Relaxed structures: amorphous SiO2/HfO2 with an oxide layer of 75% Zr and 25% Te

Each slab has the added oxide between SiO2 below and HfO2 above. Learned potentials melted, quenched and relaxed it. DFT then relaxed only its middle, for up to 12 steps.

A slab (Hf24O112Si24Te2Zr6), relaxed in r2SCAN:
168
Lattice="10.5 0 0 0 10.5 0 0 0 29" pbc="T T F"
O 1.002 2.716 5.05
O 2.104 0.169 5.112
O 2.278 7.878 5.071
O 9.487 4.816 5.167
O 1.642 5.239 5.178
O 3.65 2.209 5.315
O 10.461 9.365 5.374
Si 0.465 4.179 5.592
Si 2.14 1.703 5.664
Si 1.547 9.244 5.653
O 7.857 9.764 5.72
O 6.905 5.936 5.815
O 4.192 6.049 5.757
Si 2.596 6.413 5.776
O 9.032 7.354 5.757
O 5.622 3.816 5.914
Si 8.516 5.862 6.028
O 6.033 1.217 6.086
Si 9.152 8.893 6.186
Si 4.952 2.414 6.262
Si 5.515 5.344 6.429
Si 6.982 0.121 6.789
O 0.287 3.91 7.182
O 2.01 1.713 7.3
O 2.138 6.531 7.331
O 1.738 9.137 7.257
O 8.753 5.523 7.592
O 6.092 9.52 7.619
O 8.085 0.843 7.772
O 4.447 2.524 7.813
O 9.304 9.105 7.821
O 5.449 5.414 8.065
O 3.814 0.083 8.18
Si 2.284 7.912 8.154
Si 3.244 1.565 8.343
Si 9.769 4.477 8.282
O 3.886 8.082 8.402
Si 4.805 9.402 8.589
Si 9.169 0.029 8.655
O 0.124 0.72 8.68
O 8.955 3.401 9.144
O 0.21 5.373 9.248
O 1.714 7.736 9.623
Si 5.665 5.471 9.707
O 2.433 1.535 9.775
Si 0.98 0.837 10.058
O 8.676 0.104 10.223
O 6.184 6.934 10.249
O 5.031 9.5 10.151
O 6.856 4.478 10.264
O 4.268 5.134 10.482
Si 8.305 3.822 10.583
O 0.928 9.851 10.726
Si 0.317 5.488 10.836
O 0.106 1.715 11.103
Si 1.289 8.298 11.074
O 1.718 4.849 11.318
O 5.897 1.15 11.434
Si 9.086 1.171 11.421
O 8.149 2.486 11.448
O 9.453 4.727 11.367
O 0.215 7.035 11.401
Si 5.603 10.09 11.506
Si 3.282 4.568 11.677
Si 6.588 7.492 11.729
O 6.835 9.092 11.83
O 3.596 2.997 11.852
O 7.99 6.778 12.162
O 2.274 8.415 12.309
O 4.452 10.155 12.694
O 5.494 7.183 12.841
O 9.025 0.532 12.893
Zr 4.712 1.815 12.928
O 3.546 5.169 13.161
O 9.83 8.598 13.232
Te 9.198 6.88 13.588
O 6.325 2.417 13.918
Zr 2.767 9.645 13.872
Si 9.862 10.107 13.929
O 0.927 10.463 13.946
Hf 4.655 6.267 14.31
O 3.449 1.208 14.452
O 6.291 5.048 14.574
O 3.321 7.828 14.63
O 8.064 7.365 14.976
Te 6.842 3.465 15.365
O 9.14 10.036 15.357
O 2.59 9.811 16.074
O 6.058 9.669 16.337
Hf 2.861 1.33 16.399
O 5.348 3.055 16.368
O 4.656 6.532 16.378
Hf 7.845 8.877 16.404
O 1.572 2.799 16.604
Hf 3.045 7.813 16.642
O 1.658 6.411 16.781
O 7.169 7.48 17.84
O 9.784 8.224 17.841
O 4.239 1.284 17.922
O 9.736 1.092 18.128
O 10.024 4.683 18.082
O 1.737 0.888 18.198
Zr 0.342 2.796 18.243
O 6.903 4.67 18.154
O 4.474 8.327 18.177
O 7.852 9.824 18.178
O 6.764 1.455 18.305
O 4.232 4.683 18.25
Zr 5.536 6.364 18.348
Hf 0.368 6.526 18.319
Hf 5.73 10.17 18.266
O 1.832 8.349 18.384
Zr 5.543 3.069 18.557
Zr 0.308 9.882 18.628
Hf 8.243 1.049 19.644
Hf 8.113 8.179 19.617
Hf 8.274 4.686 19.685
Hf 2.994 1.208 19.769
O 9.251 2.89 19.768
Hf 3.045 4.744 19.841
O 9.3 6.508 19.786
O 1.578 3.067 19.892
Hf 3.198 8.389 19.85
O 4.213 10.127 19.894
O 1.516 6.17 19.977
O 4.091 6.528 19.956
O 4.101 2.903 20.056
O 9.461 9.838 20.103
O 6.773 3.13 20.229
O 6.758 6.503 20.165
O 6.739 9.875 20.201
O 1.645 9.989 20.267
O 2.686 1.214 21.842
O 7.933 1.21 21.83
O 2.689 4.711 21.849
O 7.936 4.717 21.833
O 2.686 8.207 21.842
O 7.935 8.208 21.837
O 0.162 1.212 22.032
O 5.407 1.202 22.03
O 0.163 4.709 22.036
O 5.412 4.705 22.039
O 0.161 8.21 22.03
O 5.41 8.203 22.037
Hf 1.28 2.96 22.331
Hf 6.523 2.954 22.314
Hf 1.281 6.46 22.327
Hf 6.529 6.455 22.325
Hf 1.278 9.959 22.322
Hf 6.524 9.955 22.319
Hf 3.942 1.202 23.427
Hf 9.189 1.209 23.416
Hf 3.945 4.702 23.432
Hf 9.19 4.709 23.419
Hf 3.942 8.201 23.428
Hf 9.193 8.209 23.419
O 5.094 2.949 23.849
O 2.65 2.954 23.806
O 7.898 2.961 23.782
O 2.65 6.461 23.804
O 7.9 6.46 23.798
O 10.339 6.461 23.846
O 2.651 9.959 23.794
O 7.898 9.965 23.788
O 10.339 9.959 23.845
O 10.338 2.958 23.852
O 5.094 6.451 23.855
O 5.093 9.951 23.852

A slab (Hf24O112Si24Te2Zr6), relaxed in r2SCAN:
168
Lattice="10.5 0 0 0 10.5 0 0 0 29" pbc="T T F"
O 3.56 4.599 5.133
O 1.228 3.155 5.336
O 6.222 5.467 5.388
O 5.62 2.829 5.46
O 1.014 5.761 5.486
O 0.452 0.403 5.731
O 6.392 0.08 5.844
Si 5.069 4.354 5.78
Si 2.032 4.522 5.785
O 8.871 6.285 5.801
O 6.923 8.059 5.909
O 0.21 8.219 5.991
Si 7.275 6.494 6.143
Si 0.953 1.858 6.297
Si 10.4 6.647 6.288
Si 6.131 1.59 6.412
Si 7.186 9.444 6.723
Si 10.399 9.663 6.664
O 8.786 9.761 6.834
O 2.431 1.623 6.907
O 7.603 1.926 6.971
O 10.278 2.245 7.351
O 4.848 4.446 7.387
O 2.263 4.556 7.397
O 5.017 1.381 7.565
O 8.531 4.134 7.727
O 7.056 6.276 7.734
Si 8.781 2.547 7.859
O 0.083 6.417 7.898
Si 3.51 1.493 8.099
O 0.661 9.747 8.109
O 6.623 9.384 8.259
Si 3.548 4.322 8.356
Si 7.683 5.137 8.665
O 3.064 0.186 8.908
O 3.448 2.837 9.003
O 8.767 2.034 9.392
O 6.555 4.264 9.413
Si 10.155 6.522 9.471
O 3.559 5.36 9.586
O 8.686 5.85 9.7
Si 0.507 9.398 9.69
Si 6.224 8.977 9.781
O 10.039 8.109 9.861
O 4.612 8.95 9.91
Si 3.305 9.808 10.222
O 1.942 8.962 10.335
O 0.002 0.261 10.386
O 0.635 5.707 10.437
O 6.555 7.551 10.515
Si 9.669 1.61 10.698
O 6.18 1.917 10.756
Si 6.316 3.511 10.805
O 6.957 10.023 10.755
O 0.066 2.84 11.213
Si 3.862 5.219 11.162
O 4.95 4.061 11.431
O 3.606 0.185 11.555
Si 7.03 0.844 11.65
O 7.524 3.856 11.789
O 4.398 6.609 11.762
O 8.582 1.238 11.851
Si 5.872 7.28 11.987
Zr 0.487 4.589 12.09
O 2.665 4.677 12.12
O 6.799 6.217 12.771
Te 3.569 1.524 12.897
Si 7.768 4.964 12.936
O 9.323 5.237 12.908
O 5.666 8.588 12.898
O 6.392 0.781 13.139
O 1.204 6.522 13.15
O 0.71 9.288 13.23
O 1.786 1.356 13.312
Si 0.542 7.812 13.846
Hf 2.673 5.318 14.144
O 1.082 3.967 14.191
O 3.954 0.334 14.329
O 7.351 4.215 14.35
O 9.562 7.608 14.472
Zr 5.878 9.801 14.455
O 3.945 6.67 14.744
Zr 1.398 10.409 14.791
O 3.788 3.773 14.957
Te 8.385 2.849 15.161
O 6.83 7.947 15.242
O 1.565 8.086 15.165
O 7.445 10.306 15.811
O 10.167 9.968 15.878
O 0.912 1.683 15.989
O 1.612 5.676 15.994
Hf 8.711 8.418 16.044
Hf 5.199 7.238 16.076
O 9.434 3.964 16.209
O 4.762 9.297 16.203
Zr 1.013 3.627 16.264
O 7.019 2.528 16.422
O 5.939 5.312 16.458
Si 1.463 7.201 16.543
O 2.215 10.025 16.634
Zr 4.763 3.623 16.659
O 0.045 7.592 17.228
O 2.878 3.541 17.54
O 8.296 6.913 17.495
Hf 7.395 0.589 17.641
O 2.654 7.401 17.605
Hf 3.887 0.008 17.68
Zr 0.389 0.183 17.686
O 5.151 1.728 17.688
O 9.232 1.546 17.846
O 5.516 7.191 18.071
O 8.737 9.506 18.055
Hf 6.922 5.7 18.297
O 2.204 1.08 18.383
O 0.448 3.714 18.474
O 6.011 9.976 18.582
O 5.267 4.346 18.668
Hf 9.426 7.847 19.091
O 0.602 9.266 19.178
O 7.833 4.205 19.264
O 3.65 9.399 19.299
Hf 2.106 2.738 19.357
Hf 9.319 2.868 19.379
Hf 2.173 7.927 19.5
Hf 5.735 2.705 19.562
Hf 5.449 8.355 19.61
O 7.456 1.621 19.789
O 7.415 7.121 19.903
O 3.966 1.972 20.045
O 0.47 6.806 19.953
O 0.411 1.732 20.051
O 3.921 6.991 20.088
O 2.195 2.907 21.631
O 5.698 2.91 21.628
O 9.189 2.913 21.633
O 2.211 8.156 21.625
O 5.705 8.159 21.625
O 9.197 8.161 21.631
O 2.2 0.381 21.82
O 5.704 0.384 21.819
O 9.202 0.383 21.823
O 2.204 5.629 21.824
O 5.704 5.631 21.827
O 9.203 5.635 21.834
Hf 0.451 1.497 22.114
Hf 3.952 1.498 22.109
Hf 7.452 1.502 22.112
Hf 0.456 6.744 22.114
Hf 3.955 6.747 22.111
Hf 7.452 6.75 22.116
Hf 2.201 4.16 23.217
Hf 5.7 4.161 23.217
Hf 9.199 4.162 23.221
Hf 2.206 9.409 23.209
Hf 5.704 9.412 23.209
Hf 9.203 9.413 23.214
O 0.453 0.056 23.64
O 3.953 0.06 23.634
O 7.455 0.062 23.637
O 0.445 2.865 23.587
O 3.95 2.867 23.584
O 7.444 2.869 23.589
O 0.455 5.307 23.646
O 3.949 5.31 23.642
O 7.45 5.312 23.646
O 0.46 8.115 23.581
O 3.959 8.118 23.582
O 7.449 8.12 23.589

A slab (Hf24O112Si24Te2Zr6), relaxed in r2SCAN:
168
Lattice="10.5 0 0 0 10.5 0 0 0 29" pbc="T T F"
O 8.038 7.598 5.079
O 9.515 9.741 5.102
O 1.297 8.131 5.164
O 1.598 0.231 5.329
O 1.614 5.299 5.282
O 8.597 4.931 5.465
O 2.584 2.646 5.578
O 6.602 9.758 5.558
Si 8.099 9.102 5.709
Si 0.568 9.525 5.662
O 4.185 0.449 6.04
Si 8.619 6.443 6.043
Si 1.216 6.733 6.005
O 0.085 3.268 6.077
Si 1.607 3.85 6.086
Si 2.69 1.112 6.161
O 10.165 6.702 6.444
Si 9.147 3.828 6.54
O 7.977 2.748 6.706
Si 5.559 10.349 6.698
O 2.138 6.81 7.34
O 8.351 9.051 7.321
O 0.426 9.484 7.288
O 6.371 1.012 7.445
O 7.773 6.522 7.416
O 2.039 4.202 7.605
O 2.243 1.185 7.731
O 9.152 0.88 7.906
Si 7.746 1.691 7.901
O 5.19 9.317 7.929
O 9.245 4.48 8.048
Si 9.56 9.828 8.076
Si 2.451 5.575 8.353
Si 8.066 5.465 8.596
O 4.051 5.562 8.598
O 6.657 4.666 8.675
Si 2.145 0.905 9.295
O 2.604 9.844 9.306
O 7.559 2.06 9.419
Si 5.202 4.808 9.493
O 9.661 9.189 9.543
O 1.481 5.631 9.623
Si 5.5 9.204 9.604
O 5.159 3.218 9.848
O 7.05 8.764 9.807
O 8.477 6.138 9.979
O 0.736 1.21 10.093
O 4.403 8.084 10.118
O 2.985 1.814 10.366
Si 6.625 2.825 10.45
Te 2.536 8.384 10.485
Si 8.443 9.072 10.614
O 5.346 10.335 10.82
O 5.034 5.5 10.963
O 7.53 3.967 11.115
Si 1.265 5.174 11.167
Si 1.608 2.014 11.302
O 1.194 3.588 11.371
O 8.424 10.457 11.416
Si 8.879 6.331 11.54
O 10.41 5.821 11.711
O 8.789 7.933 11.686
O 6.436 1.928 11.781
O 2.53 5.932 11.863
O 2.435 9.309 12.035
Si 5.709 0.557 12.26
Si 4.051 5.439 12.274
O 1.644 1.315 12.719
O 8.06 5.741 12.806
O 3.81 3.969 12.858
Si 8.477 0.215 13.032
O 4.442 1.046 13.125
Zr 7.837 3.465 13.063
O 8.862 1.775 13.264
O 4.606 6.464 13.349
O 6.822 10.493 13.369
O 9.363 9.699 13.846
Hf 2.746 10.423 13.808
O 4.271 9.038 13.975
O 6.21 3.149 14.095
Hf 4.261 2.83 14.405
Si 4.73 7.594 14.526
O 8.297 4.293 14.853
Hf 7.943 6.388 14.85
O 6.321 7.612 14.872
O 9.636 7.18 15.09
O 1.792 9.284 15.137
O 2.901 1.553 15.203
Zr 10.172 9.032 15.636
O 3.773 7.161 15.815
O 10.448 0.552 15.917
O 4.536 4.251 15.889
O 5.387 1.84 16.142
Zr 6.71 3.626 16.194
Zr 6.42 10.494 16.223
O 7.979 1.881 16.309
Te 9.891 2.233 16.303
O 8.184 9.266 16.477
O 7.394 5.629 16.634
O 4.488 9.972 16.591
Hf 2.835 8.787 16.928
Zr 3.477 1.597 17.299
Zr 3.307 5.387 17.288
O 0.856 8.307 17.291
O 1.347 5.554 17.624
O 2.555 3.361 17.676
O 2.261 0.117 17.922
O 6.622 0.013 18.114
O -0.001 2.1 18.063
O 6.694 3.774 18.178
O 3.169 7.306 18.339
O 6.529 7.36 18.536
Hf 7.928 5.62 18.597
Hf 8.105 8.945 18.563
O 9.56 4.518 18.787
O 9.285 7.233 18.77
O 9.601 10.138 18.909
O 4.511 1.86 19.015
O 4.38 5.188 18.98
Hf 0.866 7.159 19.032
Hf 0.917 3.855 19.057
Hf 0.841 0.256 19.452
Hf 4.942 7.206 19.715
O 4.475 9.095 19.655
Hf 5.562 3.583 19.817
Hf 5.59 0.219 19.877
O 1.432 8.902 20.021
O 1.499 2.087 20.078
O 1.516 5.513 20.105
O 6.699 1.985 20.224
O 6.689 5.372 20.178
O 7.064 9.279 20.213
O 3.364 0.248 21.746
O 3.362 3.748 21.748
O 3.365 7.248 21.745
O 8.615 0.248 21.75
O 8.614 3.748 21.752
O 8.616 7.247 21.751
O 0.836 0.248 21.939
O 6.087 0.248 21.943
O 0.834 3.749 21.943
O 6.084 3.746 21.942
O 0.836 7.249 21.942
O 6.088 7.247 21.942
Hf 1.95 1.999 22.23
Hf 7.202 1.998 22.235
Hf 1.95 5.5 22.229
Hf 7.201 5.496 22.233
Hf 1.952 8.998 22.227
Hf 7.202 8.998 22.232
Hf 4.614 0.246 23.332
Hf 9.867 0.247 23.334
Hf 4.613 3.746 23.333
Hf 9.864 3.747 23.336
Hf 4.615 7.247 23.329
Hf 9.865 7.248 23.335
O 3.319 2 23.704
O 8.571 2 23.71
O 3.318 5.502 23.703
O 8.569 5.499 23.709
O 3.32 9.001 23.702
O 8.57 9 23.708
O 0.512 1.996 23.756
O 5.761 1.997 23.759
O 0.512 5.498 23.757
O 5.759 5.496 23.755
O 0.513 8.998 23.755
O 5.761 8.996 23.755

A slab (Hf24O112Si24Te2Zr6), relaxed in r2SCAN:
168
Lattice="10.5 0 0 0 10.5 0 0 0 30" pbc="T T F"
O 6.117 7.909 5.534
O 3.55 8.438 5.472
O 8.722 7.001 5.705
O 0.806 8.001 5.667
O 2.307 5.9 5.913
O 5.354 0.035 6.131
Si 2.321 7.546 6.094
O 6.654 5.325 6.175
Si 4.986 8.916 6.159
Si 7.18 6.887 6.264
O 6.625 2.439 6.536
Si 10.06 7.42 6.571
O 7.717 10.283 7
Si 6.469 0.862 7.056
O 0.992 3.598 7.107
Si 6.401 3.985 7.117
Si 1.484 5.181 7.162
O 0.138 6.085 7.332
O 9.618 8.591 7.623
O 4.889 4.062 7.687
O 2.421 7.739 7.709
O 7.299 7.582 7.75
O 4.834 8.659 7.765
Si 8.091 9.01 7.987
O 7.447 4.266 8.316
Si 1.266 2.675 8.442
O 2.571 5.163 8.388
O 0.709 1.144 8.555
O 2.889 2.609 8.633
Si 3.432 8.661 8.559
O 2.777 10.134 8.552
O 6.251 1.048 8.681
Si 3.678 4.028 8.753
Si 1.558 0.131 9.489
O 7.721 9.409 9.485
O 0.637 3.541 9.668
Si 7.058 0.318 9.914
Si 7.495 4.702 9.884
O 8.849 5.568 10.026
O 3.571 8.092 10.008
O 0.632 9.427 10.017
O 6.24 5.689 10.248
O 8.356 1.22 10.258
O 4.167 4.302 10.307
O 2.096 0.85 10.822
O 7.587 3.489 11.023
O 6.135 0.023 11.185
Si 4.973 5.385 11.247
Si 0.668 3.674 11.271
O 9.834 7.631 11.329
Si 9.433 6.1 11.428
Si 8.504 2.205 11.521
Si 0.368 8.837 11.502
Si 3.317 7.986 11.583
O 10.007 2.695 11.824
O 0.256 5.179 11.757
O 3.922 6.501 11.816
O 2.099 3.215 11.884
O 1.767 8.166 12.032
Si 2.646 1.673 12.099
O 4.258 1.43 12.168
O 4.1 9.207 12.25
Si 5.05 0.009 12.39
O 10.181 9.945 12.456
O 8.279 6.01 12.559
O 5.76 5.082 12.664
O 8.214 1.259 12.839
Si 6.898 5.986 13.418
O 2.102 1.143 13.487
Si 9.259 0.205 13.581
O 6.346 7.529 13.73
O 5.67 10.33 13.87
O 10.161 1.031 14.629
O 8.709 9.596 14.664
O 7.301 5.354 14.816
Te 0.443 5.338 14.893
O 1.22 3.655 15.014
Te 6.249 8.832 15.157
Zr 1.507 1.677 15.293
O 1.811 6.255 15.724
O 1.609 9.908 15.714
O 4.438 8.291 15.762
O 3.389 1.432 16.203
O 4.027 4.579 16.21
O 9.747 5.072 16.3
Zr 10.159 9.89 16.296
Zr 4.927 2.772 16.618
Zr 7.812 5.697 16.683
O 6.818 7.486 16.758
O 10.247 8 16.84
Zr 3.302 9.811 16.825
O 6.114 1.207 16.947
Zr 3.491 6.33 16.866
O 0.417 1.219 17.012
O 6.536 4.255 17.124
O 2.528 8.117 17.628
O 4.882 6.286 18.547
O 4.909 9.589 18.456
O 4.776 2.829 18.595
O 2.314 5.819 18.583
Hf 0.699 7.844 18.622
O 10.307 9.793 18.608
O 2.482 10.435 18.59
O 10.089 2.869 18.844
O 7.478 6.114 18.806
O 10.209 6.076 18.782
O 7.471 9.697 18.758
Hf 6.22 0.884 18.935
O 2.121 2.816 18.854
Hf 0.821 1.153 19.019
O 7.275 2.682 19.047
Hf 6.215 7.979 18.961
Hf 6.154 4.433 19.168
Hf 0.821 4.424 19.26
Hf 3.514 9.728 20.224
O 4.684 0.949 20.331
Hf 3.492 2.691 20.304
Hf 3.506 6.281 20.256
Hf 8.837 9.729 20.291
Hf 8.761 2.706 20.372
Hf 8.846 6.229 20.367
O 4.719 7.989 20.416
O 9.921 7.987 20.363
O 9.916 0.964 20.515
O 4.614 4.505 20.488
O 2.155 7.992 20.508
O 9.914 4.491 20.74
O 7.388 7.939 20.69
O 7.414 0.873 20.759
O 2.145 1.005 20.791
O 2.123 4.53 20.812
O 7.391 4.525 20.794
O 3.285 2.738 22.423
O 8.534 2.735 22.421
O 3.286 6.226 22.421
O 8.535 6.232 22.42
O 3.289 9.727 22.417
O 8.541 9.729 22.42
O 0.755 2.73 22.612
O 6.006 2.732 22.615
O 0.757 6.229 22.612
O 6.007 6.23 22.617
O 0.761 9.73 22.619
O 6.012 9.728 22.609
Hf 1.872 0.982 22.902
Hf 7.124 0.982 22.897
Hf 1.876 4.481 22.903
Hf 7.125 4.481 22.903
Hf 1.876 7.979 22.899
Hf 7.127 7.979 22.903
Hf 4.538 2.73 24.008
Hf 9.787 2.73 24.006
Hf 4.538 6.228 24.009
Hf 9.789 6.229 24.006
Hf 4.54 9.727 24.001
Hf 9.788 9.729 24.008
O 0.432 0.982 24.43
O 3.241 0.982 24.372
O 5.682 0.977 24.422
O 8.489 0.984 24.374
O 0.436 4.478 24.429
O 3.242 4.487 24.382
O 5.686 4.477 24.433
O 8.493 4.487 24.379
O 0.437 7.978 24.429
O 3.245 7.98 24.371
O 5.687 7.982 24.429
O 8.495 7.982 24.378

A slab (Hf24O112Si24Te2Zr6), relaxed in r2SCAN:
168
Lattice="10.5 0 0 0 10.5 0 0 0 29" pbc="T T F"
O 10.174 3.996 5.027
O 0.719 6.55 5.094
O 10.313 9.225 5.187
O 7.575 3.194 5.328
O 9.475 1.37 5.418
O 2.319 4.42 5.405
O 6.128 1.006 5.504
Si 9.132 2.937 5.735
O 4.923 3.544 5.679
Si 0.816 5 5.659
Si 0.765 8.012 5.798
O 4.152 6.164 5.947
O 2.261 8.677 5.858
Si 6.217 2.586 6.006
Si 10.264 0.127 6.071
O 5.412 8.695 6.081
Si 3.755 4.588 6.178
O 3.888 0.28 6.258
O 1.303 0.606 6.287
Si 5.433 10.312 6.399
Si 2.505 10.096 6.66
Si 4.936 7.294 6.824
O 9.269 3.171 7.339
O 0.504 5.069 7.257
O 6.242 6.45 7.271
O 0.287 7.834 7.342
O 9.679 10.195 7.534
O 6.409 2.52 7.631
O 3.454 4.271 7.742
O 8.171 8.088 7.692
O 6.099 10.469 7.882
Si 9.75 4.507 8.124
O 4.032 7.667 8.128
Si 9.619 8.668 8.092
O 8.523 5.543 8.25
Si 7.463 6.754 8.264
O 2.544 9.824 8.252
Si 6.594 1.3 8.692
O 3.484 1.853 9.137
Si 3.487 8.83 9.079
Si 3.188 3.477 9.158
O 8.057 0.887 9.328
O 4.606 9.898 9.547
O 9.857 4.045 9.649
O 9.719 9.17 9.651
O 0.056 1.403 9.842
O 1.711 3.481 9.761
O 6.896 7.063 9.75
Si 9.388 0.271 10.068
Si 4.358 0.911 10.116
O 5.8 1.61 10.07
O 4.124 4.185 10.245
Si 0.304 2.94 10.369
O 3.06 8.354 10.566
Si 6.317 7.198 11.267
O 5.053 6.224 11.454
O 3.879 0.352 11.579
O 5.647 8.677 11.559
Si 4.091 9.155 11.597
O 9.271 0.133 11.687
Si 4.235 4.862 11.704
O 0.03 3.07 11.943
O 7.469 6.939 12.337
O 2.791 5.174 12.418
O 5.008 3.904 12.723
O 3.546 8.857 13.098
O 1.072 10.102 13.105
Si 9.956 10.327 13.141
Zr 9.372 3.405 13.602
O 9.231 8.995 13.741
O 7.464 3.256 13.773
O 9.598 1.173 14.039
Si 2.679 5.044 14.045
O 9.57 5.438 14.017
Te 2.789 10.368 14.026
Zr 8.386 7.107 14.118
Te 6.973 10.19 14.32
Zr 5.839 4.235 14.496
O 2.548 3.521 14.592
O 5.211 0.175 14.769
O 4.018 5.665 14.782
O 1.578 6.012 14.754
O 6.809 5.864 15.014
O 6.929 8.475 15.081
O 2.536 9.094 15.407
O 9.815 3.378 15.572
O 7.506 0.621 15.906
O 3.201 1.004 16.127
O 5.201 3.141 16.075
Hf 10.365 5.461 16.082
Zr 3.014 7.183 16.083
Zr 9.609 1.371 16.233
O 8.842 6.862 16.16
O 0.125 10.228 16.295
Zr 2.877 3.175 16.581
Hf 5.313 0.992 16.752
O 4.829 7.24 16.81
O 1.059 6.945 16.943
Hf 6.783 6.926 16.89
O 1.089 1.991 17.021
O 1.379 4.413 17.055
Hf 1.833 10.419 17.258
O 4.995 9.846 17.699
O 3.878 4.774 17.909
O 9.597 4.91 18.013
O 2.505 8.543 17.979
O 6.555 1.839 18.144
O 4.069 2.135 18.097
O 6.843 5.299 18.097
O 9.223 1.899 18.157
Si 1.172 7.661 18.424
Hf 0.297 3.317 18.504
Hf 5.631 3.631 18.509
O 7.117 8.043 18.558
O 10.433 8.632 18.676
O 1.764 0.616 19.098
Hf 5.323 9.008 19.421
O 1.585 6.507 19.467
O 1.954 3.481 19.597
Hf 8.391 5.098 19.67
Hf 3.206 5.399 19.741
Hf 8.696 8.825 19.733
Hf 7.958 1.541 19.759
Hf 3.121 1.734 19.849
O 7.006 10.195 19.808
O 7.108 3.5 19.936
O 4.492 7.025 20.096
O 4.372 0.093 20.249
O 4.452 3.62 20.222
O 9.655 3.57 20.22
O 9.142 6.911 20.239
O 9.446 0.142 20.258
O 3.118 1.786 21.873
O 8.369 1.788 21.878
O 3.11 5.272 21.876
O 8.359 5.272 21.878
O 3.116 8.776 21.875
O 8.368 8.776 21.876
O 0.392 1.778 22.068
O 5.643 1.781 22.07
O 0.386 5.274 22.072
O 5.635 5.28 22.077
O 0.393 8.773 22.064
O 5.639 8.777 22.071
Hf 4.528 0.031 22.359
Hf 9.779 0.025 22.358
Hf 4.522 3.529 22.363
Hf 9.769 3.525 22.363
Hf 4.522 7.028 22.363
Hf 9.774 7.024 22.36
Hf 1.86 1.777 23.456
Hf 7.111 1.78 23.46
Hf 1.855 5.273 23.46
Hf 7.106 5.278 23.463
Hf 1.859 8.773 23.456
Hf 7.109 8.777 23.457
O 3.15 0.029 23.824
O 8.402 0.03 23.825
O 3.146 3.526 23.834
O 8.396 3.529 23.839
O 3.147 7.026 23.831
O 8.399 7.026 23.829
O 0.711 0.023 23.883
O 5.962 0.029 23.886
O 0.705 3.524 23.89
O 5.955 3.529 23.892
O 0.707 7.026 23.888
O 5.957 7.032 23.893
